Relaxed surfaces of AlCuFe4S8 (F-43m)

Miller indices refer to the conventional cell with roughly a = 10.0 Å. A slab's termination, or an adsorbate's site, needn't be the most stable one. Unless it was free, the lattice is the bulk crystal's, which may come from another functional.

A (100) slab (4 Al, 4 Cu, 16 Fe and 32 S atoms, net moment 0.6 μB), relaxed in r2SCAN with the first 28 atoms held:
56
Lattice="7.0448 0 0 0 7.0448 0 0 0 32.9691" pbc="T T F"
Cu 0 3.522 12.073
S 3.522 1.678 13.256
S 3.522 5.367 13.256
Fe 1.709 0 13.426
Fe 5.336 0 13.426
S 0 1.684 13.38
S 0 5.361 13.38
Al 3.522 3.522 14.575
Fe 0 1.709 15.724
Fe 0 5.336 15.724
S 1.684 0 15.77
S 5.361 0 15.77
S 1.678 3.522 15.893
S 5.367 3.522 15.893
Cu 3.522 0 17.076
S 0 1.844 18.259
S 0 5.2 18.259
S 3.522 1.839 18.383
Fe 1.814 3.522 18.429
Fe 5.231 3.522 18.429
S 3.522 5.206 18.383
Al 0 0 19.578
Fe 3.522 1.814 20.727
Fe 3.522 5.231 20.727
S 1.839 3.522 20.773
S 5.206 3.522 20.773
S 1.844 0 20.896
S 5.2 0 20.896
S 0 1.881 8.13
S 0 5.164 8.13
S 3.522 2.014 8.195
S 3.522 5.031 8.195
Fe 1.688 3.522 8.612
Fe 5.357 3.522 8.612
Cu 3.522 0 9.046
Al 0 0 9.443
Fe 3.522 2 10.687
Fe 3.522 5.044 10.687
S 1.853 0 10.774
S 5.192 0 10.774
S 1.802 3.522 10.84
S 5.243 3.522 10.84
Cu 0 3.522 22.034
S 0 1.651 23.268
S 3.522 1.686 23.32
S 0 5.394 23.268
S 3.522 5.358 23.32
Fe 1.737 0 23.596
Fe 5.308 0 23.596
Al 3.522 3.522 24.712
Fe 0 1.781 25.506
Fe 0 5.264 25.506
S 1.56 0 25.862
S 5.484 0 25.862
S 1.624 3.522 25.984
S 5.421 3.522 25.984

A (310) slab (8 Al, 8 Cu, 32 Fe and 64 S atoms, net moment 1.6 μB), relaxed in r2SCAN with the first 52 atoms held:
112
Lattice="10.0062 0 0 0 15.7526 0 0 0 28.4662" pbc="T T F"
S 3.685 9.377 11.12
S 6.321 3.901 11.796
S 1.195 11.78 11.801
Fe 8.857 11.791 11.823
Al 0 0 11.87
S 1.195 3.973 11.939
Fe 8.857 3.962 11.917
Cu 7.505 7.876 11.87
S 6.321 11.852 11.945
S 3.685 6.375 12.621
S 3.808 14.247 12.623
Fe 6.152 14.224 12.634
S 8.811 6.232 12.692
Fe 1.149 6.254 12.681
S 8.688 14.103 12.695
Fe 3.854 0.764 13.399
S 6.198 0.753 13.376
Al 5.003 4.726 13.445
S 1.318 8.627 13.371
Cu 2.502 12.602 13.445
S 1.318 0.825 13.52
Fe 3.854 8.687 13.492
S 6.198 8.699 13.515
Fe 1.149 3.197 14.21
S 8.811 3.22 14.199
S 8.688 11.101 14.196
S 3.685 3.076 14.27
S 3.808 10.958 14.268
Fe 6.152 10.98 14.257
S 6.321 13.353 14.946
Cu 7.505 1.575 15.021
S 1.195 5.479 14.952
Fe 8.857 5.49 14.974
Al 0 9.452 15.021
S 6.321 5.551 15.095
S 1.195 13.424 15.09
Fe 8.857 13.413 15.068
S 3.685 0.074 15.771
S 8.688 7.802 15.846
S 3.808 7.946 15.774
Fe 6.152 7.923 15.785
Fe 1.149 15.706 15.832
S 8.811 15.683 15.843
S 1.318 2.326 16.522
Fe 3.854 10.216 16.549
S 6.198 10.205 16.527
Fe 3.854 2.386 16.643
Cu 2.502 6.301 16.596
Al 5.003 14.177 16.596
S 6.198 2.398 16.665
S 1.318 10.276 16.67
S 8.688 4.8 17.346
S 1.537 5.894 7.108
S 5.837 5.938 7.11
Fe 3.628 6.093 7.709
S 8.541 8.1 7.821
S 3.943 8.263 7.968
Fe 6.178 7.951 8.18
Al 9.942 6.425 8.647
S 6.357 10.29 8.559
S 1.036 10.401 8.756
Fe 8.731 10.153 9.013
Fe 6.343 5.227 9.322
S 3.648 12.725 9.34
S 3.976 4.713 9.433
S 8.62 4.742 9.413
S 8.894 12.445 9.501
Fe 1.223 12.603 9.72
S 1.315 14.936 10.138
Fe 3.823 7.085 10.161
Al 4.979 11.074 10.236
S 6.13 7.208 10.347
S 6.077 15.091 10.348
S 1.307 7.142 10.353
Fe 3.747 14.823 10.444
Cu 2.842 3.305 10.681
Fe 1.201 9.491 10.926
S 3.917 1.43 10.995
S 8.702 1.66 10.995
S 8.851 9.487 11.184
Fe 6.369 1.486 11.267
Fe 1.38 12.612 17.172
S 3.829 4.669 17.301
S 8.927 12.726 17.448
Fe 6.168 4.738 17.514
S 3.713 12.516 17.474
Cu 7.895 10.817 17.761
Cu 2.517 0.592 17.947
Fe 8.695 15.078 18.009
S 6.27 7.087 18.111
S 1.152 6.966 18.164
Al 9.967 3.114 18.253
Fe 8.861 7.077 18.296
S 1.068 14.734 18.275
S 6.302 14.935 18.344
Fe 6.31 1.513 18.718
S 8.667 1.442 19.141
S 3.56 9.448 19.123
S 8.966 9.399 19.064
S 3.97 1.678 19.19
Fe 1.305 8.87 19.374
Fe 3.651 4.002 19.463
S 6.038 3.904 19.798
Al 4.848 7.748 19.831
S 1.349 3.827 19.922
Fe 1.198 6.232 20.322
S 8.931 5.741 20.423
S 3.535 6.042 20.686
Cu 6.684 5.787 20.762
Fe 8.639 7.971 20.806
S 6.419 7.889 21.52
S 0.825 8.167 21.546

A (110) slab (4 Al, 4 Cu, 16 Fe and 32 S atoms), relaxed in r2SCAN:
56
Lattice="7.0448 0 0 0 10.0062 0 0 0 28.396" pbc="T T F"
S 0 1.537 7.172
S 0 5.816 7.171
Fe 0 3.633 7.76
S 1.808 8.643 8.75
S 5.237 8.643 8.75
Al 0 0.016 8.862
S 1.797 3.906 8.995
S 5.248 3.906 8.995
Fe 1.387 6.34 9.025
Fe 5.658 6.34 9.025
Cu 3.522 2.685 9.396
Fe 3.522 8.72 10.449
S 3.522 6.298 10.464
Fe 0 3.846 10.56
S 3.522 1.054 10.772
S 0 1.321 10.762
S 0 6.176 10.824
S 1.681 3.669 12.444
S 5.363 3.669 12.444
Al 3.522 5.003 12.374
S 1.877 8.807 12.384
S 5.168 8.807 12.384
Fe 1.778 1.127 12.454
Fe 5.266 1.127 12.454
Cu 0 7.607 12.557
S 3.522 1.2 14.095
Fe 3.522 8.874 14.138
S 0 1.303 14.15
S 3.522 6.307 14.243
Fe 0 3.87 14.256
S 0 6.203 14.299
Cu 3.522 2.604 15.837
Fe 1.744 6.13 15.939
Fe 5.3 6.13 15.939
Al 0 0 16.02
S 1.645 3.804 16.01
S 5.399 3.804 16.01
S 1.841 8.672 15.95
S 5.204 8.672 15.95
S 3.522 1.173 17.571
S 0 6.058 17.622
S 3.522 6.324 17.632
Fe 3.522 8.849 17.835
S 0 1.296 17.93
Fe 0 3.717 17.945
Cu 0 7.689 18.998
Fe 2.136 1.337 19.369
Fe 4.909 1.337 19.369
S 1.725 8.909 19.399
S 5.32 8.909 19.399
Al 3.522 5.019 19.532
S 1.715 3.64 19.645
S 5.33 3.64 19.645
Fe 3.522 8.637 20.634
S 3.522 0.814 21.223
S 3.522 6.54 21.222

A (311) slab (8 Al, 8 Cu, 32 Fe and 64 S atoms), relaxed in r2SCAN with the first 40 atoms held:
112
Lattice="12.2373 0 0 -4.1262 13.5039 0 0 0 26.8515" pbc="T T F"
Fe 6.014 5.521 11.494
Fe 3.951 12.273 11.494
S 9.26 0.826 12.203
S 2.144 4.306 12.237
S 8.166 4.37 12.198
S 7.197 7.578 12.203
S 0.081 11.057 12.237
S 6.102 11.122 12.198
S 3.141 0.913 12.345
S 1.078 7.665 12.345
Cu 0.018 3.665 12.629
Cu -2.045 10.417 12.629
Fe 4.047 3.137 12.952
Fe 3.151 6.349 12.991
Fe 1.984 9.889 12.952
Fe 1.088 13.101 12.991
Fe 9.27 6.404 13.08
Fe 7.207 13.156 13.08
Al 8.182 2.436 13.38
Al 6.119 9.188 13.38
S 5.068 5.185 13.673
S 3.005 11.937 13.673
S 0.027 1.74 13.806
S 6.042 1.797 13.771
S -1.051 5.265 13.805
S -2.036 8.492 13.806
S 3.979 8.549 13.771
S -3.114 12.017 13.805
Fe 1.959 0.606 14.499
Fe -0.105 7.358 14.499
S 3.141 2.664 15.208
S 8.263 6.143 15.242
S 2.047 6.208 15.203
S 1.078 9.416 15.208
S 6.2 12.895 15.242
S -0.016 12.96 15.203
S 9.26 2.751 15.35
S 7.197 9.503 15.35
Cu 6.136 5.502 15.634
Cu 4.073 12.254 15.634
Fe 9.676 2.935 7.711
Fe 7.612 9.687 7.711
S 11.359 1.616 7.824
S 10.354 4.988 7.773
S 9.296 8.368 7.824
S 8.291 11.74 7.773
Fe -0.121 3.729 8.812
Fe -2.184 10.481 8.812
S 2.069 2.592 9.066
S 1.114 5.785 9.064
S 0.006 9.344 9.066
S -0.949 12.537 9.064
S 8.204 2.42 9.248
S 6.141 9.172 9.248
S 7.23 5.745 9.373
S 5.167 12.497 9.373
Fe 10.156 1.087 9.828
Fe 8.093 7.839 9.828
Fe 9.28 4.545 9.875
Fe 7.217 11.297 9.875
Cu 6.262 1.88 10.089
Fe 2.842 4.531 10.113
Cu 4.199 8.632 10.089
Fe 0.779 11.283 10.113
Al 2.103 0.649 10.298
Al 0.039 7.401 10.298
S 4.954 3.485 10.73
S 4.048 6.549 10.715
S 2.891 10.237 10.73
S 1.985 13.3 10.715
S 11.085 3.321 10.782
S 10.15 6.723 10.794
S 9.022 10.073 10.782
S 8.087 13.475 10.794
Fe 5.295 1.503 16.008
Fe 10.225 4.874 16.019
Fe 3.232 8.255 16.008
Fe 8.162 11.626 16.019
Fe 11.278 1.562 16.076
Fe 9.214 8.314 16.076
Al 2.046 4.27 16.445
Al -0.017 11.022 16.445
S 0.888 0.254 16.707
S 7.157 0.383 16.736
S 6.191 3.567 16.73
S -1.175 7.006 16.707
S 5.094 7.135 16.736
S 4.128 10.319 16.73
S -0.067 3.64 16.815
S -2.13 10.392 16.815
Cu 2.984 0.855 16.879
Cu 0.921 7.607 16.879
Fe 8.183 2.485 17.755
Fe 6.12 9.237 17.755
S 10.178 1.258 18.257
S 9.218 4.529 18.301
S 8.115 8.01 18.257
S 7.155 11.281 18.301
S 3.085 4.569 18.426
S 1.022 11.321 18.426
Al 7.52 5.909 18.45
Al 5.457 12.661 18.45
S 4.214 1.213 18.63
S 2.151 7.965 18.63
Fe 4.14 6.692 18.734
Fe 2.077 13.444 18.734
Fe 5.183 3.347 18.769
Fe 3.12 10.099 18.769
S 6.942 2.064 19.672
S 4.879 8.816 19.672
S 5.861 5.408 19.845
S 3.797 12.16 19.845
